Relaxed structures from a DFT study of HfCl4 adsorbed on bare Si(100), with buckled dimers (p(2×2))

They can include metastable forms and reference structures, such as a clean host or a free molecule. Learned potentials proposed many of the starting structures, and made any amorphous part.

A slab (Cl4H16HfSi56), relaxed in r2SCAN+rVV10 with the first 32 atoms held:
77
Lattice="10.8715 0 0 0 10.8715 0 0 0 30" pbc="T T F"
H 0.814 0.797 5.007
H 6.227 0.815 5
H 1.92 1.904 5.007
H 7.338 1.927 5
H 3.515 3.532 5.007
H 8.969 3.509 5
H 4.622 4.638 5.007
H 10.08 4.62 5
H 6.25 6.233 5.007
H 0.791 6.251 5
H 7.356 7.339 5.007
H 1.903 7.362 5
H 3.533 8.945 5
H 8.951 8.968 5.007
H 4.644 10.056 5
H 10.057 10.074 5.007
Si 0 0 5.929
Si 5.436 0 5.929
Si 2.718 2.718 5.929
Si 8.154 2.718 5.929
Si 0 5.436 5.929
Si 5.436 5.436 5.929
Si 2.718 8.154 5.929
Si 8.154 8.154 5.929
Si 4.077 1.359 7.287
Si 9.513 1.359 7.287
Si 1.359 4.077 7.287
Si 6.795 4.077 7.287
Si 4.077 6.795 7.287
Si 9.513 6.795 7.287
Si 1.359 9.513 7.287
Si 6.795 9.513 7.287
Si 8.147 0.007 8.646
Si 5.479 2.675 8.642
Si 10.833 2.761 8.64
Si 8.164 5.427 8.645
Si 2.702 5.452 8.645
Si 0.046 8.108 8.645
Si 5.394 8.193 8.64
Si 2.728 10.862 8.645
Si 1.339 1.379 9.909
Si 4.094 4.06 9.896
Si 6.775 6.815 9.909
Si 9.537 9.488 9.909
Si 6.816 1.338 10.094
Si 9.504 4.102 10.089
Si 1.377 6.777 10.11
Si 4.053 9.522 10.089
Si 10.87 0.002 11.239
Si 2.699 2.743 11.22
Si 5.411 5.455 11.22
Si 8.152 8.155 11.239
Si 8.178 2.709 11.486
Si 10.866 5.435 11.517
Si 2.719 8.16 11.517
Si 5.445 10.848 11.487
Si 4.028 1.442 12.7
Si 6.714 4.128 12.698
Si 9.663 1.361 12.773
Si 1.373 3.936 12.757
Si 4.217 6.782 12.757
Si 9.519 6.954 12.776
Si 6.793 9.362 12.774
Si 1.201 9.509 12.776
Si 1.968 0.708 13.509
Si 7.449 6.188 13.509
Si 8.846 10.18 13.516
Si 3.254 4.9 13.796
Si 4.929 3.23 13.93
Si 0.43 2.304 14.221
Si 5.851 7.722 14.221
Si 10.423 8.604 14.234
Cl 3.015 5.136 15.945
Cl 6.592 1.497 16.607
Hf 4.971 3.149 16.617
Cl 3.163 2.062 17.575
Cl 6.071 4.93 17.608

A slab (Cl4H16HfSi56), relaxed in r2SCAN+rVV10 with the first 32 atoms held:
77
Lattice="10.8715 0 0 0 10.8715 0 0 0 30" pbc="T T F"
H 0.814 0.797 5.007
H 6.227 0.815 5
H 1.92 1.904 5.007
H 7.338 1.927 5
H 3.515 3.532 5.007
H 8.969 3.509 5
H 4.622 4.638 5.007
H 10.08 4.62 5
H 6.25 6.233 5.007
H 0.791 6.251 5
H 7.356 7.339 5.007
H 1.903 7.362 5
H 3.533 8.945 5
H 8.951 8.968 5.007
H 4.644 10.056 5
H 10.057 10.074 5.007
Si 0 0 5.929
Si 5.436 0 5.929
Si 2.718 2.718 5.929
Si 8.154 2.718 5.929
Si 0 5.436 5.929
Si 5.436 5.436 5.929
Si 2.718 8.154 5.929
Si 8.154 8.154 5.929
Si 4.077 1.359 7.287
Si 9.513 1.359 7.287
Si 1.359 4.077 7.287
Si 6.795 4.077 7.287
Si 4.077 6.795 7.287
Si 9.513 6.795 7.287
Si 1.359 9.513 7.287
Si 6.795 9.513 7.287
Si 8.137 0.025 8.642
Si 5.474 2.695 8.649
Si 10.834 2.744 8.645
Si 2.718 5.448 8.648
Si 8.175 5.404 8.642
Si 0.038 8.117 8.636
Si 5.389 8.193 8.64
Si 2.721 10.866 8.646
Si 1.339 1.373 9.932
Si 4.111 4.082 9.941
Si 6.787 6.808 9.881
Si 9.545 9.52 9.891
Si 6.808 1.364 10.095
Si 9.489 4.055 10.101
Si 1.372 6.772 10.077
Si 4.047 9.53 10.088
Si 2.724 2.726 11.249
Si 8.162 8.165 11.156
Si 10.85 0.013 11.268
Si 5.49 5.449 11.266
Si 5.41 0.025 11.469
Si 0.014 5.404 11.462
Si 2.676 8.172 11.492
Si 8.164 2.684 11.555
Si 9.484 6.908 12.613
Si 6.923 9.501 12.622
Si 4.116 6.75 12.737
Si 9.617 1.254 12.82
Si 4.061 1.499 12.774
Si 1.335 3.917 12.779
Si 6.662 4.07 12.8
Si 1.195 9.523 12.793
Si 1.992 0.708 13.532
Si 3.409 4.667 13.519
Si 7.686 5.964 13.761
Si 6.014 7.672 13.75
Si 10.304 8.589 14.034
Si 8.614 10.341 14.021
Si 0.408 2.259 14.199
Si 5.002 3.136 14.23
Cl 5.907 8.269 15.839
Cl 8.296 6.009 15.868
Hf 8.594 8.691 16.176
Cl 7.806 10.346 17.624
Cl 10.306 8.113 17.654

A slab (Cl4H16HfSi56), relaxed in r2SCAN+rVV10 with the first 32 atoms held:
77
Lattice="10.8715 0 0 0 10.8715 0 0 0 30" pbc="T T F"
H 0.814 0.797 5.007
H 6.227 0.815 5
H 1.92 1.904 5.007
H 7.338 1.927 5
H 3.515 3.532 5.007
H 8.969 3.509 5
H 4.622 4.638 5.007
H 10.08 4.62 5
H 6.25 6.233 5.007
H 0.791 6.251 5
H 7.356 7.339 5.007
H 1.903 7.362 5
H 3.533 8.945 5
H 8.951 8.968 5.007
H 4.644 10.056 5
H 10.057 10.074 5.007
Si 0 0 5.929
Si 5.436 0 5.929
Si 2.718 2.718 5.929
Si 8.154 2.718 5.929
Si 0 5.436 5.929
Si 5.436 5.436 5.929
Si 2.718 8.154 5.929
Si 8.154 8.154 5.929
Si 4.077 1.359 7.287
Si 9.513 1.359 7.287
Si 1.359 4.077 7.287
Si 6.795 4.077 7.287
Si 4.077 6.795 7.287
Si 9.513 6.795 7.287
Si 1.359 9.513 7.287
Si 6.795 9.513 7.287
Si 8.148 0.002 8.645
Si 5.476 2.686 8.63
Si 10.833 2.763 8.647
Si 8.178 5.417 8.648
Si 2.694 5.452 8.643
Si 0.039 8.111 8.642
Si 5.398 8.19 8.641
Si 2.721 10.867 8.652
Si 1.332 1.385 9.927
Si 4.076 4.051 9.889
Si 6.775 6.796 9.902
Si 9.527 9.475 9.921
Si 6.829 1.364 10.065
Si 9.522 4.105 10.115
Si 1.357 6.775 10.104
Si 4.053 9.519 10.086
Si 5.439 5.399 11.194
Si 8.173 8.097 11.241
Si 10.862 10.861 11.248
Si 2.714 2.731 11.251
Si 5.417 0.047 11.433
Si 8.171 2.724 11.493
Si 2.69 8.157 11.498
Si 0.016 5.442 11.565
Si 6.881 9.515 12.63
Si 4.098 1.515 12.743
Si 6.633 4.064 12.702
Si 4.18 6.729 12.677
Si 9.696 1.409 12.782
Si 1.437 3.959 12.806
Si 9.488 6.921 12.836
Si 1.21 9.517 12.779
Si 2.051 0.7 13.494
Si 8.929 10.217 13.505
Si 3.46 4.745 13.785
Si 7.514 5.966 13.772
Si 5.974 7.752 13.821
Si 0.5 2.289 14.22
Si 5.108 3.066 14.231
Si 10.437 8.601 14.239
Cl 3.334 8.887 15.833
Cl 7.128 5.59 15.964
Cl 3.121 5.374 16.055
Hf 4.848 7.151 16.104
Cl 5.736 7.795 18.132

A slab (Cl4H16HfSi56), relaxed in r2SCAN+rVV10 with the first 32 atoms held:
77
Lattice="10.8715 0 0 0 10.8715 0 0 0 30" pbc="T T F"
H 0.814 0.797 5.007
H 6.227 0.815 5
H 1.92 1.904 5.007
H 7.338 1.927 5
H 3.515 3.532 5.007
H 8.969 3.509 5
H 4.622 4.638 5.007
H 10.08 4.62 5
H 6.25 6.233 5.007
H 0.791 6.251 5
H 7.356 7.339 5.007
H 1.903 7.362 5
H 3.533 8.945 5
H 8.951 8.968 5.007
H 4.644 10.056 5
H 10.057 10.074 5.007
Si 0 0 5.929
Si 5.436 0 5.929
Si 2.718 2.718 5.929
Si 8.154 2.718 5.929
Si 0 5.436 5.929
Si 5.436 5.436 5.929
Si 2.718 8.154 5.929
Si 8.154 8.154 5.929
Si 4.077 1.359 7.287
Si 9.513 1.359 7.287
Si 1.359 4.077 7.287
Si 6.795 4.077 7.287
Si 4.077 6.795 7.287
Si 9.513 6.795 7.287
Si 1.359 9.513 7.287
Si 6.795 9.513 7.287
Si 8.134 0.017 8.643
Si 5.474 2.684 8.648
Si 10.833 2.752 8.644
Si 2.708 5.445 8.643
Si 8.174 5.411 8.641
Si 0.04 8.115 8.641
Si 5.403 8.195 8.64
Si 2.725 10.864 8.648
Si 1.333 1.373 9.923
Si 4.092 4.067 9.92
Si 6.79 6.807 9.891
Si 9.522 9.496 9.896
Si 6.81 1.351 10.101
Si 9.496 4.075 10.101
Si 1.376 6.774 10.088
Si 4.07 9.538 10.087
Si 10.818 0.025 11.231
Si 2.717 2.716 11.249
Si 5.45 5.447 11.221
Si 8.18 8.125 11.206
Si 5.434 0.006 11.506
Si 8.147 2.714 11.526
Si 0.015 5.418 11.492
Si 2.716 8.17 11.477
Si 6.655 4.129 12.729
Si 4.178 6.778 12.733
Si 9.456 6.859 12.714
Si 6.909 9.405 12.668
Si 1.251 9.584 12.703
Si 9.619 1.314 12.786
Si 4.087 1.514 12.784
Si 1.347 3.92 12.776
Si 2.011 0.76 13.515
Si 3.412 4.715 13.503
Si 7.667 5.904 13.897
Si 10.318 8.685 13.929
Si 5.957 7.619 14.017
Si 8.627 10.425 14.033
Si 0.403 2.281 14.211
Si 5.015 3.194 14.17
Hf 6.744 9.51 15.635
Cl 8.253 5.273 15.785
Cl 0.139 8.108 15.8
Cl 4.995 0.069 16.083
Cl 7.686 8.57 17.5
